Relaxed structures from a DFT study of the gas-phase reaction Ru(tmm)(CO)2 + Si(OOH)(OSiH3)3 → RuH(OOSi(OSiH3)3)(tmm)(CO)2; second reactant: a molecular model of a hydroperoxide, surface modeled: silica, tmm: trimethylenemethane

They can include metastable forms and fragments. Learned potentials proposed many of the starting structures.

A free molecule (6 C, 16 H, 7 O, 1 Ru and 4 Si atoms, singlet), relaxed in ωB97X-D3(BJ):
34
pbc="F F F"
Ru -1.211 0.754 -0.987
C -1.223 0.078 -3.066
H -2.164 -0.347 -3.427
H -0.315 -0.482 -3.302
C -1.137 1.503 -2.914
C -2.323 2.078 -2.317
H -3.299 1.706 -2.637
H -2.302 3.131 -2.02
C 0.039 2.029 -2.307
H 0.063 3.088 -2.038
H 1.001 1.533 -2.451
C -0.864 1.829 0.62
O -0.659 2.499 1.512
C -2.945 0.343 -0.435
O -4.025 0.134 -0.111
H -1.734 -0.673 -0.38
O 0.56 -0.253 -0.793
O 1.561 0.525 -0.063
Si 1.711 -0.566 1.167
O 2.934 -0.039 2.091
Si 3.038 0.544 3.622
H 2.206 1.766 3.77
H 2.58 -0.475 4.6
H 4.459 0.879 3.886
O 2.027 -2.061 0.633
Si 1.709 -2.812 -0.802
H 2.355 -2.121 -1.943
H 2.303 -4.169 -0.677
H 0.253 -2.972 -1.044
O 0.376 -0.567 2.106
Si -0.935 -1.513 2.363
H -1.131 -2.473 1.247
H -2.131 -0.635 2.459
H -0.777 -2.258 3.636

The reactants' complex (6 C, 16 H, 7 O, 1 Ru and 4 Si atoms, singlet), relaxed in ωB97X-D3(BJ):
34
pbc="F F F"
Ru -0.515 -1.193 -1.37
C -1.834 -0.583 -3.004
H -1.593 0.353 -3.519
H -2.899 -0.739 -2.809
C -1.012 -1.737 -3.289
C 0.388 -1.433 -3.369
H 1.1 -2.258 -3.457
H 0.69 -0.493 -3.837
C -1.337 -2.896 -2.509
H -0.677 -3.766 -2.564
H -2.39 -3.113 -2.309
C 0.875 -2.103 -0.372
O 1.715 -2.613 0.203
C -1.762 -1.278 0.062
O -2.539 -1.343 0.903
O -1.153 0.369 3.098
H -1.881 -0.078 2.637
O -0.015 -0.14 2.377
Si 0.639 1.207 1.63
O -0.329 1.749 0.46
Si -0.865 1.177 -1
H 0.509 0.077 -1.172
H -2.336 1.368 -0.937
H -0.361 2.073 -2.072
O 0.903 2.375 2.708
Si 0.003 3.289 3.743
H 0.72 4.575 3.93
H -0.124 2.603 5.05
H -1.341 3.55 3.171
O 2.029 0.661 1.015
Si 3.516 0.19 1.543
H 3.381 -0.765 2.67
H 4.205 -0.463 0.404
H 4.291 1.376 1.984
